Relaxed structures from a DFT study of interstitial O near the interface of amorphous Al2O3 on amorphous InGaZn4O7

They can include metastable forms and reference structures, such as a clean host or a free molecule. Learned potentials proposed many of the starting structures, and made any amorphous part.

A periodic cell (Al52Ga11In11O156Zn44, charge -2), relaxed in r2SCAN:
274
Lattice="11 0 0 0 11 0 0 0 25.5228" pbc="T T T"
Al 3.646 1.352 0.057
O 8.601 7.707 0.136
Zn 4.808 7.93 0.143
Zn 0.598 1.381 0.156
O 5.521 3.713 0.19
Al 10.617 4.599 0.316
Zn 2.128 6.889 0.369
Ga 6.702 0.508 0.486
Zn 3.445 4.285 0.499
Zn 10.511 7.917 0.468
O 7.284 9.828 0.523
In 7.589 5.828 0.682
O 3.805 6.181 0.725
O 3.179 8.895 0.76
Zn 8.698 2.321 1.402
O 6.178 7.235 1.481
O 10.54 1.624 1.813
O 3.972 1.749 1.758
O 7.804 4.021 2.028
O 6.981 1.342 2.104
O 10.636 4.539 2.094
O 0.944 7.521 2.105
In 7.791 8.526 2.08
In 5.806 3.161 2.241
O 2.356 4.082 2.253
Zn 4.574 6.599 2.439
Zn 1.308 5.659 2.602
Zn 2.445 8.863 2.566
O 8.791 6.704 2.657
Zn 10.748 10.974 2.773
O 9.614 9.408 2.934
Zn 0.635 2.959 2.981
O 1.716 10.626 3.032
Ga 3.107 0.892 3.141
O 4.985 4.909 3.23
Zn 10.471 7.668 3.514
In 9.006 4.818 3.614
O 3.831 7.919 3.664
O 7.019 9.614 3.662
Zn 6.367 0.626 3.85
O 4.464 10.938 3.909
O 2.182 2.171 4.218
O 5.654 2.496 4.285
In 3.358 3.963 4.301
Zn 5.348 8.946 4.444
O 1.904 5.573 4.535
O 10.345 3.381 4.649
Ga 8.717 10.03 4.594
O 10.357 0.175 4.782
Zn 5.777 5.696 4.827
O 0.908 8.366 4.862
Zn 1.114 10.284 5.043
O 9.95 6.32 5.113
Zn 2.62 7.334 5.113
O 7.605 4.983 5.25
O 7.754 0.455 5.367
O 6.37 7.342 5.557
Zn 4.283 0.405 5.789
In 0.374 4.857 5.804
O 8.925 8.668 5.822
Zn 9.466 1.618 5.855
Ga 8.156 6.855 5.886
O 4.572 4.588 5.952
In 6.443 3.208 6.113
O 2.411 0.117 6.233
O 5.193 9.716 6.227
Zn 1.439 1.768 6.291
In 10.755 7.973 6.614
O 1.792 3.611 6.712
O 3.259 7.74 6.88
Zn 6.734 10.786 6.907
O 5.428 1.43 7.019
O 8.238 2.497 7.121
Zn 5.329 8.105 7.231
O 10.833 1.542 7.463
O 0.566 6.193 7.486
Zn 2.728 9.571 7.515
O 8.712 6.886 7.734
O 0.76 9.37 7.697
Zn 4.62 5.076 7.845
O 6.224 4.04 8.124
Zn 2.34 6.758 8.253
Zn 4.252 1.177 8.548
Zn 9.755 2.867 8.48
Ga 1.961 3.715 8.536
O 5.557 6.71 8.514
O 6.844 9.674 8.476
Zn 0.15 10.968 8.572
Zn 7.014 2.369 8.734
Zn 7.283 5.631 8.769
Zn 10.24 5.724 8.939
O 3.897 10.283 8.923
O 2.729 2.173 9.096
O 3.104 5.071 9.101
In 8.425 8.524 9.134
O 8.777 4.489 9.305
O 0.379 3.967 9.428
O 9.578 10.19 9.669
O 5.733 1.413 9.914
O 2.45 7.683 9.904
O 8.609 2.058 10.033
Zn 5.747 10.244 10.068
O 1.225 0.002 10.247
O 10.445 7.15 10.254
O 7.538 7.112 10.398
Zn 5.535 7.289 10.359
In 2.885 9.614 10.683
Ga 8.596 0.391 10.794
Ga 1.095 7.269 11.042
In 2.198 1.708 11.055
Ga 8.452 3.695 11.051
Zn 3.489 5.125 11.134
O 4.809 8.853 11.247
O 6.637 3.91 11.321
Zn 10.834 10.023 11.334
Ga 5.465 2.464 11.377
Zn 0.427 4.405 11.361
O 7.2 10.422 11.373
O 3.804 3.238 11.696
Zn 8.973 6.96 11.714
O 3.529 0.305 11.839
O 9.618 4.946 11.82
O 4.949 6.146 11.918
O 1.713 5.774 12.041
O 1.194 8.826 12.021
O 9.817 0.437 12.166
O 0.754 2.686 12.191
Zn 6.482 5.309 12.732
O 9.384 8.645 12.652
O 8.465 2.652 12.871
Zn 4.744 7.84 12.961
Zn 7.745 9.599 13.017
O 5.68 1.603 13.121
Ga 10.19 1.996 13.119
Al 4.16 0.547 13.435
O 8.001 6.232 13.598
Zn 0.009 8.601 13.654
Zn 9.671 5.29 13.769
Zn 4.275 3.325 13.878
O 3.014 7.543 13.864
Al 2.001 6.084 14.002
Ga 7.115 2.44 14.099
O 6.328 8.315 14.111
Zn 1.576 2.689 14.166
O 2.703 4.447 14.234
O 0.223 6.685 14.221
O 3.217 1.688 14.281
O 6.168 4.083 14.298
O 4.229 9.994 14.347
O 0.195 1.262 14.421
O 10.524 3.748 14.393
O 7.207 10.619 14.619
O 1.234 9.631 14.809
Al 2.855 8.929 14.931
Al 7.568 7.309 14.957
Al 5.782 9.752 15.265
Al 0.366 10.999 15.541
O 7.789 1.893 15.755
O 9.03 7.837 15.834
Al 8.121 0.188 15.977
Al 5.879 4.767 16.026
O 4.345 5.708 15.994
O 1.827 6.026 15.991
Al 0.192 6.721 16.048
O 9.711 10.434 15.951
O 4.586 3.258 16.131
Al 10.755 3.787 16.11
Al 2.981 4.425 16.125
O 6.833 6.365 16.23
O 1.491 3.257 16.252
O 5.318 0.165 16.566
O 10.096 5.434 16.586
O 3.17 8.436 16.582
O 6.34 8.899 16.715
O 0.925 0.524 17.042
O 7.381 4.149 16.953
Al 9.723 8.973 16.956
Al 4.827 1.799 17.083
O 0.327 8.208 17.057
O 9.846 2.863 17.23
Al 3.483 6.492 17.386
Al 1.617 1.993 17.521
Al 7.95 2.538 17.52
Al 8.508 5.39 17.508
O 7.726 0.014 17.721
Al 6.397 7.464 17.802
Al 1.917 8.675 17.836
O 3.287 1.539 17.94
O 3.06 4.722 17.918
Al 6.066 10.259 18.001
O 6.153 2.331 18.197
O 4.998 6.562 18.426
O 7.763 6.613 18.569
O 2.401 7.2 18.609
O 9.469 9.432 18.653
O 2.218 10.058 18.846
O 1.083 2.933 18.91
O 8.777 1.901 19.083
Al 10.186 3.078 19.092
O 9.134 4.569 19.062
O 5.974 8.823 19.09
Al 8.927 0.14 19.247
Al 3.327 0.363 19.277
O 5.081 0.13 19.371
Al 2.498 4.185 19.481
Al 5.718 3.081 19.72
O 6.427 4.682 20.023
Al 10.002 8.48 20.03
O 3.92 3.096 20.098
O 1.12 5.287 20.052
Al 8.166 5.623 20.135
Al 5.168 5.924 20.071
O 0.729 8.423 20.123
O 10.668 0.263 20.266
Al 2.021 6.955 20.321
O 9.38 6.95 20.443
Al 1.173 10.152 20.437
O 3.547 5.577 20.63
Al 5.032 8.644 20.584
O 7.734 10.821 20.552
O 2.438 0.425 20.816
Al 6.092 0.344 20.939
O 10.521 3.037 20.923
O 3.297 8.344 20.958
O 5.88 2.076 21.162
O 5.843 7.145 21.178
Al 0.552 4.37 21.424
O 9.475 9.167 21.577
Al 10.741 1.448 21.677
O 5.299 9.955 21.711
Al 4.222 2.649 21.86
O 2.17 3.755 22.039
O 8.28 5.588 21.995
O 1.811 6.656 22.112
Al 9.011 7.325 22.157
Al 8.421 10.487 22.212
O 0.936 10.069 22.372
O 9.215 1.149 22.497
Al 3.255 5.343 22.548
Al 2.342 0.334 22.623
Al 2.939 8.083 22.735
O 3.934 1.179 22.802
O 4.673 4.098 22.824
O 1.054 1.63 22.947
O 10.7 4.862 22.902
O 6.841 0.312 22.985
O 7.616 7.946 23.002
O 4.192 6.858 23.146
Al 5.978 7.196 23.076
O 10.417 7.507 23.247
Al 8.877 4.608 23.299
O 7.49 3.396 23.361
Al 10.639 9.299 23.413
Al 7.883 1.687 23.532
O 3.264 9.835 23.476
Al 5.075 10.5 23.462
Al 0.784 6.358 23.627
Al 1.67 3.311 23.815
O 8.997 9.934 23.848
Al 5.962 4.193 24.064
O 2.17 5.108 24.057
O 6.474 5.866 24.242
O 1.893 7.884 24.197
O 5.745 8.803 24.18
Al 7.728 8.886 24.569
O 3.006 2.791 24.862
Al 2.119 9.564 25.018
O 5.09 0.44 25.078
O 0.345 3.197 25.065
O 9.033 4.766 25.066
O 0.289 9.536 25.13
O 8.06 1.537 25.248
O 2.182 0.345 25.392
O 0.305 6.164 25.416

A periodic cell (Al52Ga11In11O156Zn44), relaxed in r2SCAN:
274
Lattice="11 0 0 0 11 0 0 0 25.5228" pbc="T T T"
Al 3.614 1.326 0.053
O 5.518 3.796 0.124
Zn 3.591 4.337 0.066
Zn 0.558 1.315 0.214
Zn 2.369 6.866 0.239
O 8.559 7.737 0.173
Al 10.7 4.56 0.332
Zn 5.021 8.893 0.389
Ga 6.673 0.526 0.489
Zn 10.543 7.882 0.461
O 7.103 9.778 0.544
In 7.633 5.764 0.65
O 3.128 8.801 0.782
O 5.695 6.652 0.949
Zn 8.633 2.29 1.436
O 2.899 5.526 1.442
O 3.933 1.871 1.704
O 10.437 1.556 1.843
O 5.773 7.813 1.924
O 6.867 1.364 2.108
O 7.771 3.94 2.068
O 10.801 4.473 2.13
O 0.783 7.609 2.139
In 7.834 8.538 2.117
In 5.704 3.2 2.268
Zn 4.241 6.49 2.497
O 8.476 6.566 2.547
Zn 1.275 5.728 2.57
Zn 2.308 8.884 2.615
Zn 10.736 10.922 2.838
O 9.577 9.377 3.007
Ga 3.046 0.955 3.067
O 1.674 10.677 3.062
Zn 0.326 2.799 3.176
O 4.847 4.871 3.333
In 8.912 4.829 3.637
Zn 10.522 7.739 3.645
O 3.693 7.937 3.693
O 6.984 9.648 3.67
O 2.151 2.435 3.818
O 4.409 10.991 3.82
Zn 6.322 0.642 3.857
O 5.513 2.521 4.375
O 1.921 5.48 4.441
Zn 5.27 8.956 4.402
Ga 8.646 10.056 4.641
O 10.192 3.385 4.715
In 3.402 3.857 4.683
O 10.291 0.194 4.82
Zn 5.746 5.751 4.824
O 9.922 6.321 5.001
O 0.902 8.396 4.954
Zn 2.565 7.31 5.148
O 7.559 5.018 5.297
Zn 1.018 10.339 5.257
O 7.683 0.487 5.391
O 6.349 7.394 5.552
Zn 4.306 0.515 5.699
In 0.359 4.849 5.752
O 8.918 8.663 5.815
Zn 9.438 1.615 5.927
Ga 8.122 6.882 5.908
O 4.64 4.674 6.096
O 2.455 0.252 6.199
In 6.453 3.245 6.182
O 5.088 9.76 6.185
O 1.834 3.604 6.656
In 10.716 7.985 6.7
O 3.271 7.743 6.88
Zn 6.648 10.809 6.916
O 5.398 1.47 7.035
Zn 1.538 1.672 7.018
O 8.215 2.51 7.159
Zn 5.359 8.161 7.234
O 0.575 6.176 7.434
Zn 2.824 9.614 7.435
O 0.78 9.533 7.508
O 10.727 1.516 7.599
O 8.767 6.921 7.732
Zn 4.684 5.135 7.976
O 6.245 4.047 8.215
Zn 2.348 6.797 8.25
O 6.758 9.626 8.433
Zn 9.719 2.896 8.546
Ga 1.984 3.847 8.52
O 5.613 6.77 8.532
Zn 4.25 1.203 8.573
Zn 0.057 10.891 8.661
Zn 7.009 2.363 8.788
O 2.575 2.133 8.891
Zn 7.299 5.631 8.855
O 3.86 10.32 8.933
Zn 10.249 5.735 8.957
O 3.124 5.132 9.134
In 8.344 8.527 9.18
O 8.794 4.493 9.347
O 0.405 4.025 9.414
O 9.528 10.16 9.696
O 5.706 1.405 9.929
O 2.37 7.737 9.872
O 8.578 2.058 10.072
Zn 5.697 10.243 10.073
O 10.437 7.167 10.249
O 1.174 10.989 10.275
O 7.531 7.081 10.43
Zn 5.522 7.29 10.391
In 2.85 9.621 10.696
Ga 8.566 0.389 10.824
In 2.163 1.713 10.982
Ga 8.432 3.693 11.106
Ga 1.077 7.277 11.063
Zn 3.471 5.12 11.218
O 4.771 8.851 11.248
O 6.61 3.917 11.337
O 7.192 10.351 11.334
Ga 5.422 2.485 11.381
Zn 0.42 4.408 11.375
Zn 10.79 10.001 11.419
O 3.72 3.199 11.522
Zn 8.984 6.952 11.739
O 3.504 0.326 11.809
O 9.618 4.951 11.836
O 4.943 6.147 11.937
O 1.706 5.779 12.043
O 1.195 8.824 12.049
O 9.772 0.433 12.198
O 0.733 2.673 12.157
O 9.405 8.652 12.645
Zn 6.473 5.314 12.761
O 8.459 2.657 12.873
Zn 4.738 7.848 12.976
Zn 7.743 9.58 13.014
O 5.649 1.627 13.115
Ga 10.189 1.998 13.132
Al 4.136 0.534 13.412
O 8.007 6.234 13.6
Zn 0.012 8.585 13.693
Zn 9.67 5.283 13.79
O 3.013 7.53 13.868
Zn 4.313 3.269 14.03
Al 2.006 6.071 14.012
Ga 7.117 2.429 14.101
Zn 1.585 2.684 14.135
O 6.343 8.317 14.095
O 2.727 4.428 14.213
O 0.221 6.669 14.218
O 3.207 1.663 14.288
O 6.186 4.077 14.317
O 4.232 9.981 14.322
O 0.217 1.246 14.406
O 10.525 3.723 14.381
O 7.211 10.63 14.594
O 1.244 9.62 14.83
Al 2.864 8.916 14.933
Al 7.574 7.31 14.962
Al 5.79 9.754 15.245
Al 0.375 10.996 15.544
O 7.803 1.885 15.747
O 9.048 7.821 15.831
O 9.72 10.416 15.938
Al 8.134 0.177 15.96
Al 5.896 4.769 16.041
O 4.349 5.691 15.997
O 1.823 6.001 15.975
Al 0.189 6.704 16.045
O 4.592 3.243 16.135
Al 10.758 3.762 16.1
Al 2.966 4.43 16.13
O 1.495 3.248 16.244
O 6.829 6.363 16.223
O 5.327 0.151 16.54
O 10.102 5.408 16.57
O 3.191 8.411 16.581
O 6.363 8.889 16.691
O 7.393 4.141 16.964
Al 9.737 8.962 16.956
O 0.909 0.521 17.055
Al 4.835 1.776 17.081
O 0.336 8.184 17.06
O 9.853 2.846 17.231
Al 3.513 6.484 17.398
Al 1.618 1.988 17.516
Al 7.96 2.521 17.514
Al 8.538 5.366 17.515
O 7.739 0.01 17.708
Al 6.42 7.449 17.789
Al 1.928 8.646 17.821
O 3.287 1.526 17.924
O 3.069 4.715 17.919
Al 6.081 10.236 17.965
O 6.162 2.318 18.186
O 5.023 6.548 18.43
O 7.779 6.591 18.557
O 2.421 7.187 18.616
O 9.485 9.428 18.654
O 2.221 10.028 18.834
O 1.094 2.925 18.914
O 8.781 1.894 19.09
Al 10.197 3.064 19.091
O 9.173 4.566 19.068
O 5.993 8.811 19.074
Al 8.942 0.133 19.228
Al 3.329 0.338 19.24
O 5.087 0.117 19.312
Al 2.507 4.168 19.472
Al 5.738 3.077 19.703
O 6.454 4.669 20.035
Al 10.01 8.494 20.045
O 3.936 3.079 20.094
O 1.133 5.279 20.059
Al 8.19 5.611 20.13
Al 5.194 5.91 20.072
O 0.736 8.397 20.141
O 10.686 0.242 20.251
Al 2.026 6.942 20.325
O 9.343 6.985 20.441
Al 1.189 10.131 20.418
O 7.756 10.793 20.546
O 3.57 5.558 20.627
Al 5.052 8.619 20.567
Al 6.102 0.323 20.838
O 2.46 0.407 20.791
O 10.531 3.02 20.933
O 3.318 8.319 20.972
O 5.907 2.044 21.13
O 5.857 7.131 21.188
Al 0.566 4.354 21.419
O 9.521 9.174 21.625
Al 10.752 1.418 21.657
O 5.314 9.963 21.658
Al 4.265 2.601 21.834
O 2.179 3.754 22.049
O 8.384 5.534 21.988
O 1.835 6.615 22.133
Al 9.019 7.288 22.165
Al 8.406 10.465 22.215
O 0.958 10.047 22.358
O 9.243 1.104 22.505
Al 3.288 5.313 22.504
Al 2.358 0.297 22.584
Al 2.978 8.052 22.74
O 3.979 1.12 22.775
O 4.711 4.055 22.793
O 1.075 1.597 22.927
O 6.842 0.308 23.014
O 10.783 4.802 22.961
O 7.627 7.934 22.994
Al 5.982 7.18 23.097
O 4.213 6.809 23.166
Al 8.934 4.573 23.32
O 10.423 7.475 23.259
O 7.562 3.346 23.354
Al 10.612 9.29 23.363
Al 5.081 10.546 23.379
Al 7.924 1.641 23.541
O 3.263 9.824 23.492
Al 0.798 6.341 23.642
Al 1.655 3.241 23.771
O 8.973 9.933 23.876
Al 6.047 4.169 23.969
O 2.297 5.082 24.102
O 6.608 5.805 24.124
O 5.763 8.854 24.124
O 1.921 7.854 24.2
Al 7.708 8.881 24.548
O 3.033 2.704 24.741
Al 2.086 9.546 25.006
O 5.033 0.338 25.127
O 0.42 3.14 25.112
O 9.096 4.687 25.104
O 0.276 9.518 25.083
O 8.048 1.498 25.269
O 0.352 6.135 25.425
O 2.168 0.297 25.506

A periodic cell (Al52Ga11In11O156Zn44), relaxed in r2SCAN:
274
Lattice="11 0 0 0 11 0 0 0 25.5228" pbc="T T T"
Zn 0.678 1.41 0.089
Zn 3.423 4.406 0.183
Ga 6.561 0.609 0.333
Al 10.531 4.656 0.338
Zn 2.316 6.932 0.292
O 8.556 7.699 0.274
Zn 5.055 8.919 0.36
O 5.434 4.453 0.475
Zn 10.515 7.874 0.486
O 7.096 9.807 0.528
In 7.307 5.769 0.801
O 3.117 8.841 0.773
Zn 8.633 2.211 1.408
O 5.845 7.389 1.354
O 3.911 1.784 1.51
O 2.885 5.651 1.55
O 10.507 1.55 1.792
O 6.813 1.309 2.051
O 7.757 3.834 2.105
In 7.676 8.503 2.093
In 5.646 3.124 2.196
O 10.698 4.558 2.169
O 0.757 7.641 2.186
Zn 4.449 6.529 2.353
Zn 1.23 5.751 2.586
Zn 2.338 8.872 2.577
O 8.121 6.518 2.697
Zn 10.662 10.872 2.68
Ga 3.033 0.976 2.887
O 9.504 9.343 2.99
O 1.646 10.68 2.978
Zn 0.301 2.811 3.118
O 4.873 4.891 3.327
In 8.877 4.799 3.617
O 3.76 7.921 3.637
O 2.162 2.455 3.721
Zn 10.535 7.792 3.686
O 6.927 9.627 3.686
O 4.339 0.009 3.788
Zn 6.279 0.605 3.772
O 5.459 2.481 4.349
Zn 5.236 8.949 4.411
O 1.907 5.509 4.461
In 3.395 3.892 4.601
Ga 8.644 10.047 4.606
O 10.188 3.366 4.725
O 10.274 0.199 4.751
Zn 5.77 5.766 4.798
O 9.908 6.35 4.977
O 0.948 8.458 4.975
Zn 1.087 10.43 4.997
Zn 2.61 7.321 5.104
O 7.668 0.492 5.341
O 7.56 5.004 5.333
Zn 4.255 0.57 5.64
O 6.344 7.398 5.598
In 0.34 4.858 5.736
O 8.921 8.691 5.832
Zn 9.429 1.61 5.879
Ga 8.135 6.882 5.891
In 6.42 3.243 6.136
O 4.636 4.649 6.067
O 2.406 0.228 6.178
O 5.052 9.793 6.164
O 1.795 3.588 6.641
In 10.742 8.038 6.689
O 3.304 7.752 6.869
Zn 6.618 10.835 6.872
O 5.359 1.471 7.009
Zn 1.499 1.666 6.984
O 8.174 2.463 7.137
Zn 5.355 8.202 7.247
O 0.568 6.199 7.41
Zn 2.78 9.621 7.415
O 10.683 1.486 7.57
O 8.745 6.915 7.73
O 0.819 9.408 7.729
Zn 4.667 5.134 7.933
O 6.249 4.057 8.191
Zn 2.33 6.819 8.235
O 6.696 9.593 8.38
Zn 9.715 2.887 8.537
Ga 1.973 3.837 8.496
O 5.608 6.76 8.513
Zn 4.225 1.202 8.562
Zn 0.05 10.887 8.661
Zn 6.996 2.371 8.773
Zn 7.299 5.636 8.829
O 2.541 2.111 8.866
Zn 10.246 5.745 8.927
O 3.854 10.309 8.919
O 3.116 5.125 9.095
In 8.325 8.53 9.146
O 8.785 4.492 9.323
O 0.387 4.021 9.387
O 9.488 10.17 9.667
O 5.698 1.414 9.907
O 2.433 7.682 9.903
O 8.559 2.064 10.057
Zn 5.671 10.244 10.064
O 10.442 7.151 10.245
O 1.153 10.994 10.288
O 7.522 7.083 10.403
Zn 5.502 7.273 10.381
In 2.83 9.611 10.684
Ga 8.547 0.395 10.809
In 2.161 1.714 10.98
Ga 8.42 3.694 11.104
Ga 1.084 7.261 11.051
Zn 3.462 5.127 11.205
O 4.773 8.847 11.232
O 6.6 3.928 11.326
O 7.175 10.34 11.304
Ga 5.412 2.493 11.373
Zn 0.408 4.412 11.354
Zn 10.765 9.993 11.413
O 3.708 3.202 11.455
Zn 8.976 6.953 11.72
O 3.519 0.318 11.78
O 9.605 4.95 11.825
O 4.943 6.152 11.931
O 1.702 5.769 12.041
O 1.184 8.821 12.02
O 0.72 2.679 12.133
O 9.752 0.44 12.178
O 9.402 8.67 12.61
Zn 6.474 5.317 12.772
O 8.453 2.66 12.868
Zn 4.744 7.857 12.982
Zn 7.732 9.586 13.008
O 5.654 1.632 13.099
Ga 10.187 2.006 13.12
Al 4.14 0.537 13.391
O 8.018 6.254 13.592
Zn 0.006 8.583 13.68
Zn 9.681 5.294 13.79
O 3.018 7.545 13.868
Al 2.014 6.08 14.017
Ga 7.121 2.427 14.113
Zn 1.582 2.709 14.129
Zn 4.331 3.262 14.085
O 6.353 8.328 14.09
O 3.2 1.676 14.238
O 2.753 4.442 14.209
O 0.223 6.681 14.212
O 6.194 4.082 14.322
O 4.24 9.994 14.317
O 0.226 1.246 14.375
O 10.542 3.731 14.37
O 7.223 10.639 14.592
O 1.241 9.622 14.792
Al 2.864 8.934 14.94
Al 7.59 7.329 14.969
Al 5.793 9.775 15.257
Al 0.384 10.998 15.518
O 7.797 1.89 15.759
O 9.073 7.849 15.826
O 9.733 10.437 15.942
Al 8.139 0.184 15.974
O 4.368 5.71 16.004
O 1.826 6.011 15.958
Al 10.774 3.77 16.097
Al 2.971 4.456 16.133
Al 5.91 4.775 16.059
Al 0.198 6.729 16.052
O 1.516 3.25 16.23
O 4.611 3.243 16.159
O 6.87 6.363 16.23
O 5.354 0.168 16.547
O 10.109 5.42 16.551
O 3.192 8.469 16.596
O 6.366 8.888 16.686
O 0.976 0.501 17.012
O 7.398 4.137 16.965
Al 9.761 8.986 16.968
Al 4.862 1.784 17.135
O 0.362 8.212 17.07
O 9.871 2.833 17.208
Al 3.541 6.505 17.423
Al 1.654 1.976 17.503
Al 7.971 2.529 17.543
Al 8.543 5.368 17.505
O 7.755 10.997 17.718
Al 6.459 7.459 17.805
O 3.081 4.745 17.91
Al 1.949 8.716 17.869
O 3.309 1.521 17.953
Al 6.094 10.242 17.98
O 6.182 2.323 18.249
O 5.061 6.55 18.439
O 7.803 6.578 18.575
O 2.436 7.222 18.615
O 9.517 9.431 18.672
O 1.121 2.926 18.884
O 2.223 10.093 18.921
O 9.197 4.545 19.024
O 8.82 1.884 19.084
Al 10.236 3.056 19.076
O 6.052 8.81 19.074
O 5.097 0.108 19.327
Al 8.961 0.127 19.261
Al 3.34 0.398 19.349
Al 2.555 4.172 19.468
Al 5.725 3.039 19.797
O 3.916 3.043 20.083
O 6.497 4.625 20.07
O 1.201 5.276 20.062
Al 8.261 5.567 20.139
Al 5.265 5.892 20.077
Al 10.053 8.48 20.055
O 0.782 8.435 20.21
O 10.691 0.255 20.309
Al 2.087 6.949 20.333
O 9.44 6.931 20.423
Al 1.212 10.18 20.53
O 3.649 5.527 20.62
Al 5.112 8.591 20.558
O 7.756 10.814 20.56
Al 6.1 0.318 20.868
O 2.512 0.441 20.948
O 10.56 3.046 20.894
O 3.398 8.268 20.933
O 5.777 1.993 21.224
O 5.961 7.117 21.18
Al 0.642 4.325 21.41
O 9.469 9.121 21.611
O 5.334 9.939 21.648
Al 10.692 1.478 21.691
Al 4.059 2.628 21.907
O 2.309 3.696 22.043
O 8.528 5.45 21.978
O 1.935 6.617 22.121
Al 9.133 7.226 22.158
Al 8.423 10.46 22.229
O 9.188 1.103 22.503
Al 3.362 5.3 22.529
O 0.922 10.107 22.461
Al 3.058 8.009 22.717
Al 2.259 0.375 22.824
O 4.663 4.015 22.889
O 0.954 1.72 22.964
O 0.16 4.731 23.032
O 6.846 0.22 23.069
O 3.861 1.224 23.067
O 4.295 6.778 23.145
Al 6.053 7.078 23.079
O 7.763 7.677 23.136
O 10.525 7.46 23.229
O 7.395 3.267 23.443
Al 10.639 9.259 23.429
O 3.335 9.714 23.402
Al 5.131 10.327 23.4
Al 8.189 4.817 23.544
Al 7.892 1.615 23.588
Al 0.885 6.328 23.638
Al 1.457 3.456 23.774
O 8.987 9.852 23.872
O 2.385 5.178 24.143
O 6.611 5.582 24.053
O 5.869 8.704 24.06
Al 5.824 3.824 24.228
O 1.971 7.841 24.183
Al 7.742 8.811 24.592
O 2.804 2.834 24.867
Al 2.131 9.532 24.929
O 2.191 0.35 25.012
O 5.535 2.196 25.004
Al 3.841 1.412 25.128
O 0.313 9.465 25.14
O 0.304 3.239 25.202
O 8.917 4.846 25.172
O 4.912 10.873 25.169
O 8.196 1.352 25.277
O 0.352 6.158 25.446
